Relaxed structures from a DFT study of a regular Hf-O bond near the interface of amorphous HfO2 on amorphous In2O3

They can include metastable forms and reference structures, such as a clean host or a free molecule. Learned potentials proposed many of the starting structures, and made any amorphous part.

A reaction's end (H2Hf40In52O159), relaxed in HSE06:
253
Lattice="11 0 0 0 11 0 0 0 26.2338" pbc="T T T"
O 10.898 9.431 0.082
O 0.024 4.469 0.168
O 9.513 7.085 0.203
Hf 7.684 8.187 0.164
Hf 5.531 5.455 0.304
O 5.873 9.462 0.269
In 1.797 5.674 0.531
In 9.877 0.237 0.578
O 3.868 6.439 0.612
O 1.078 0.688 0.656
O 7.739 0.817 0.723
O 2.674 3.623 0.979
O 2.925 9.573 1.307
In 5.7 0.331 1.38
In 0.736 2.901 1.468
In 4.479 8.224 1.539
O 3.745 1.25 1.593
O 6.477 7.23 1.68
O 8.658 9.237 1.693
O 9.896 1.952 1.898
In 7.924 2.852 2.018
In 10.663 8.277 1.968
O 5.572 4.607 2.105
O 1.395 7.108 2.1
In 2.122 0.122 2.522
O 6.097 1.997 2.606
In 4.185 3.057 2.65
O 0.891 4.626 2.855
O 8.274 4.725 2.944
O 0.225 10.087 3.112
O 5.621 10.14 3.203
O 1.32 1.898 3.332
In 7.461 9.149 3.346
In 6.549 5.894 3.442
O 4.224 7.471 3.494
In 10.124 5.292 3.67
In 2.34 6.418 3.795
O 10.011 7.39 3.793
In 10.244 1.423 3.939
O 8.22 2.021 4.084
O 3.436 4.47 4.13
O 7.173 7.535 4.501
In 6.323 0.936 4.551
O 4.347 1.992 4.631
O 2.657 10.534 4.56
In 1.54 3.567 4.656
O 10.401 3.383 4.826
In 4.187 9.021 4.912
O 7.882 10.437 4.918
In 0.768 9.563 5.078
O 2.199 8.01 5.309
O 6.393 4.972 5.409
O 1.233 5.548 5.531
In 8.28 3.528 5.576
O 10.67 0.446 5.7
O 9.186 5.442 5.697
In 8.94 7.475 5.676
In 4.765 3.707 5.783
In 3.2 0.866 6.144
O 6.673 2.338 6.221
O 5.068 10.662 6.158
O 1.81 2.52 6.433
O 10.324 8.874 6.479
O 4.596 7.906 6.688
In 8.962 10.524 6.662
In 10.736 4.905 7.019
In 2.587 6.708 6.997
O 4.144 5.192 7.187
In 5.992 6.315 7.151
O 7.559 7.837 7.192
In 0.317 1.555 7.536
O 4.201 2.345 7.451
O 9.616 3.081 7.458
O 1.871 10.89 7.62
In 5.984 1.354 7.883
In 5.708 9.317 7.904
O 1.546 5.006 8.124
O 7.385 10.745 8.061
O 10.046 6.415 8.304
O 10.105 0.08 8.394
In 2.953 3.602 8.537
O 7.252 5.124 8.603
O 1.643 7.671 8.558
In 0.368 9.276 8.603
O 4.695 10.944 9
In 8.252 7.148 9.088
O 5.941 7.638 9.127
O 1.505 2.155 9.364
In 8.691 3.472 9.364
In 2.66 0.34 9.602
O 6.604 2.356 9.608
In 0.667 6.054 9.705
O 9.563 8.84 9.697
O 10.446 4.339 9.98
In 8.618 10.779 10.002
O 4.036 4.216 10.151
In 6.027 4.457 10.185
O 1.382 9.957 10.433
O 9.314 1.786 10.635
O 6.692 9.988 10.8
In 5.599 0.775 10.863
In 0.361 2.892 11.1
O 7.931 7.282 11.179
In 5.687 7.981 11.176
O 3.629 1.116 11.316
O 7.822 4.231 11.302
O 3.578 7.427 11.283
O 0.462 7.151 11.438
O 1.663 4.74 11.533
O 5.738 5.876 11.729
In 9.692 8.259 11.813
In 1.996 8.589 11.872
In 3.651 5.413 11.95
O 9.042 10.272 12.071
In 8.279 2.565 12.436
O 6.746 1.155 12.494
O 0.989 1.616 12.737
In 7.684 5.844 12.727
O 10.234 3.685 12.865
In 3.076 2.197 13.012
In 0.236 5.511 12.96
O 4.417 3.711 13.113
O 5.825 8.702 13.172
In 7.212 10.248 13.245
O 0.203 9.06 13.287
In 10.493 10.999 13.342
O 9.508 6.784 13.389
O 3.106 9.103 13.55
O 9.287 1.576 14.017
O 7.194 3.472 14.156
O 3.994 6.104 14.168
O 1.565 3.999 14.253
O 3.671 1.016 14.588
Hf 0.132 2.68 14.603
O 6.751 6.007 14.562
O 0.798 6.487 14.728
Hf 4.513 8.12 14.712
O 8.748 9.309 14.688
Hf 5.4 4.342 14.795
In 2.256 10.452 14.842
O 0.526 0.575 15.127
Hf 10.454 8.052 15.127
O 6.921 0.373 15.151
Hf 2.436 5.54 15.526
Hf 7.951 2.234 15.62
O 9.681 3.653 15.651
O 1.198 8.87 15.738
O 6.172 8.426 15.816
O 3.605 3.893 15.927
O 3.873 9.784 16.079
Hf 4.945 0.653 16.188
O 5.912 2.628 16.254
O 9.25 6.558 16.26
O 3.34 7.23 16.321
Hf 7.167 6.857 16.421
Hf 8.099 10.097 16.497
O 9.157 0.854 16.605
O 0.901 2.482 16.605
O 5.717 5.384 16.687
O 10.043 9.371 16.914
Hf 9.405 4.769 17.288
Hf 0.111 0.81 17.418
O 1.772 5.104 17.381
Hf 2.287 8.563 17.396
O 8.04 3.27 17.471
O 6.268 10.744 17.469
O 3.667 1.214 17.593
Hf 2.587 3.163 17.645
O 7.811 8.395 17.773
O 1.541 10.45 17.886
Hf 6.242 4.024 18.002
O 7.665 5.654 18.22
O 0.693 7.539 18.185
O 4.407 3.462 18.577
O 10.629 4.489 18.78
Hf 9.923 8.654 18.833
O 1.523 1.711 18.949
O 8.492 10.387 18.854
O 10.119 1.571 19.063
Hf 6.571 9.724 19.133
O 3.226 9.046 19.198
Hf 2.947 0.184 19.355
Hf 1.22 5.864 19.403
O 5.833 7.901 19.437
O 2.129 3.922 19.633
O 3.188 6.236 19.664
O 9.123 7.182 19.9
O 4.981 10.831 19.873
O 6.146 4.545 20.048
Hf 0.258 2.976 20.137
Hf 7.175 6.464 20.19
O 10.525 9.92 20.273
Hf 8.938 0.644 20.453
O 7.209 1.83 20.549
Hf 4.066 3.764 20.537
Hf 4.046 7.677 20.558
O 0.558 7.44 20.719
O 3.637 1.749 20.842
O 7.151 10.297 21.077
O 0.318 4.971 21.165
O 2.028 10.712 21.158
O 9.555 2.563 21.304
O 8.394 5.214 21.311
Hf 5.628 0.838 21.512
O 5.504 6.64 21.552
Hf 0.855 9.128 21.731
Hf 7.471 3.521 21.793
Hf 9.912 6.517 21.895
O 7.779 7.694 21.926
O 1.093 2.546 22.01
O 5.419 2.935 22.037
O 3.152 4.704 22.068
O 2.818 8.064 22.113
O 9.236 0.225 22.395
Hf 2.532 1.067 22.746
O 10.031 8.581 22.654
O 4.296 10.917 22.719
Hf 8.057 9.606 22.899
Hf 1.205 4.426 23.121
O 0.625 0.486 23.32
Hf 10.157 2.032 23.31
O 6.524 4.748 23.262
O 0.598 6.506 23.333
O 8.072 2.612 23.44
Hf 6.596 6.773 23.373
O 10.179 4.158 23.514
O 6.761 0.269 23.583
Hf 4.504 4.347 23.615
O 3.382 2.615 23.74
O 6.239 8.779 23.758
H 0.507 10.626 23.753
O 9.01 6.512 23.872
O 1.141 9.136 23.884
O 4.63 6.384 24.048
Hf 2.7 7.252 24.021
O 2.487 5.185 24.543
Hf 5.033 10.271 24.52
O 0.892 2.793 24.569
Hf 10.484 7.929 24.689
O 2.943 0.285 24.831
O 8.659 9.137 24.855
O 9.402 1.226 25.04
O 3.602 8.822 24.962
Hf 7.403 1.735 25.118
H 0.506 3.378 25.262
In 9.244 4.961 25.337
O 4.948 3.852 25.543
O 6.918 6.517 25.479
O 5.413 1.072 25.592
O 1.386 7.473 25.642
In 3.407 2.152 25.825
Hf 1.912 9.815 25.812
O 7.827 3.59 26.166
